Relaxed point defects in Au4Ga3Sn3 (P3m1)

Each is one defect in a periodic cell, named by the atoms that it adds and removes. Nearby atoms may have rearranged, and its site needn't be the most stable one. Unless it was free, the lattice is the bulk crystal's, which may come from another functional.

One Ga vacancy (Au28Ga20Sn21), relaxed in r2SCAN:
69
Lattice="0 0 -13.0086 10.9182 -3.7822 -13.0086 2.1836 -11.3465 13.0086" pbc="T T T"
Au 8.72 -5.044 -19.639
Sn 10.917 -6.241 -18.086
Au 10.929 -8.854 -16.751
Au 8.635 -5.103 -16.801
Ga 6.545 -3.784 -15.864
Ga 8.745 -7.567 -15.828
Sn 8.858 -4.978 -14.122
Sn 2.065 -1.186 -14.122
Sn 10.93 -8.821 -14.023
Au 10.959 -11.374 -13.011
Au 8.738 -7.515 -13.011
Au 6.6 -3.831 -13.032
Au 0 0 -12.862
Sn 8.735 -10.086 -11.451
Sn 6.558 -6.29 -11.496
Sn 4.351 -2.522 -11.496
Sn 10.901 -6.304 -11.406
Au 10.928 -11.327 -10.089
Au 8.713 -7.565 -10.089
Au 2.173 -3.808 -10.115
Au 6.534 -3.76 -10.115
Au 0 0 -10.003
Ga 4.367 -5.043 -9.256
Ga 8.745 -12.591 -9.193
Ga 6.559 -8.842 -9.193
Ga 10.899 -8.824 -9.193
Ga 8.722 -5.042 -9.206
Ga 2.189 -1.272 -9.206
Ga 10.952 -11.279 -7.486
Ga 4.369 -7.582 -7.517
Ga 8.659 -7.569 -7.486
Ga 2.168 -3.775 -7.517
Ga 6.565 -3.772 -7.517
Ga 0 0 -7.422
Au 4.367 -5.043 -6.68
Au 8.864 -12.621 -6.604
Au 6.474 -8.93 -6.604
Au 10.866 -8.706 -6.604
Au 2.191 -1.273 -6.631
Sn 6.508 -6.351 -5.316
Sn 2.164 -6.243 -5.316
Sn 4.43 -2.534 -5.316
Sn 8.735 -10.086 -5.21
Sn 10.973 -13.898 -5.077
Sn 4.313 -10.118 -5.077
Au 2.182 -8.709 -3.792
Au 4.367 -5.043 -3.788
Au 2.285 -1.317 -3.792
Au 8.704 -12.602 -3.743
Au 6.57 -8.801 -3.743
Ga 4.369 -7.558 -2.855
Ga 2.188 -3.787 -2.855
Ga 10.91 -11.354 -2.819
Ga 6.548 -11.336 -2.819
Sn 2.178 -8.965 -1.113
Sn 4.367 -5.043 -1.053
Sn 8.732 -12.62 -1.015
Sn 6.541 -8.817 -1.015
Au 6.506 -11.368 -0.003
Au 4.3 -7.582 -0.023
Au 2.202 -3.715 -0.023
Sn 2.192 -6.317 1.513
Sn 10.927 -13.853 1.603
Sn 4.376 -10.101 1.603
Au 6.563 -11.365 2.92
Au 4.395 -7.561 2.894
Ga 2.19 -8.815 3.803
Ga 6.593 -11.409 5.523
Au 2.19 -8.812 6.378

One Sn vacancy (Au28Ga21Sn20), relaxed in r2SCAN:
69
Lattice="0 0 -13.0086 10.9182 -3.7822 -13.0086 2.1836 -11.3465 13.0086" pbc="T T T"
Ga 10.904 -3.779 -20.544
Au 8.714 -5.039 -19.622
Sn 10.924 -6.302 -18.171
Au 10.905 -8.892 -16.747
Au 8.799 -5.021 -16.747
Ga 6.549 -3.828 -15.867
Ga 8.735 -7.564 -15.849
Sn 2.196 -1.148 -14.056
Sn 10.918 -8.877 -14.025
Sn 8.78 -5.017 -14.025
Au 11.077 -11.449 -13.083
Au 8.735 -7.564 -12.986
Au 6.487 -3.887 -13.029
Sn 4.367 -2.521 -11.478
Sn 8.694 -10.068 -11.365
Sn 6.587 -6.277 -11.365
Sn 10.923 -6.348 -11.365
Au 10.897 -11.34 -10.136
Au 2.24 -3.917 -10.129
Au 6.64 -3.665 -10.129
Au 0.005 -0.021 -10.136
Au 8.735 -7.564 -10.033
Ga 8.675 -12.529 -9.236
Ga 6.541 -8.832 -9.208
Ga 10.929 -8.83 -9.208
Ga 4.464 -5.03 -9.236
Ga 8.733 -5.031 -9.208
Ga 2.146 -1.351 -9.236
Ga 10.928 -11.336 -7.535
Ga 4.371 -7.578 -7.535
Ga 2.208 -3.801 -7.526
Ga 6.555 -3.751 -7.526
Ga 8.735 -7.564 -7.447
Au 8.736 -12.57 -6.646
Au 6.558 -8.845 -6.613
Au 10.932 -8.809 -6.613
Au 4.399 -5.062 -6.646
Au 2.151 -1.278 -6.646
Sn 4.367 -2.521 -5.262
Sn 10.926 -13.846 -5.244
Sn 4.344 -10.09 -5.244
Sn 8.733 -10.091 -5.162
Sn 2.199 -6.321 -5.244
Sn 6.547 -6.299 -5.162
Au 8.755 -12.628 -3.767
Au 4.339 -5.05 -3.767
Au 2.191 -1.233 -3.767
Au 6.499 -8.78 -3.738
Ga 6.591 -11.325 -2.858
Ga 2.145 -3.758 -2.858
Ga 11.078 -11.444 -2.734
Ga 4.203 -7.654 -2.734
Sn 8.826 -12.674 -1.048
Sn 6.506 -8.799 -1.016
Sn 4.264 -5.089 -1.048
Au 2.193 -11.157 -0.075
Au 4.199 -7.651 -0.075
Au 6.674 -11.349 -0.02
Au 2.124 -3.674 -0.02
Sn 10.981 -13.843 1.429
Sn 4.314 -10.044 1.429
Sn 2.174 -6.37 1.429
Au 6.406 -11.328 2.88
Au 4.383 -7.55 2.873
Ga 2.184 -8.825 3.715
Ga 6.522 -11.359 5.483
Au 2.184 -8.825 6.302
Au 2.184 -8.825 9.216
Ga 2.188 -11.16 10.274
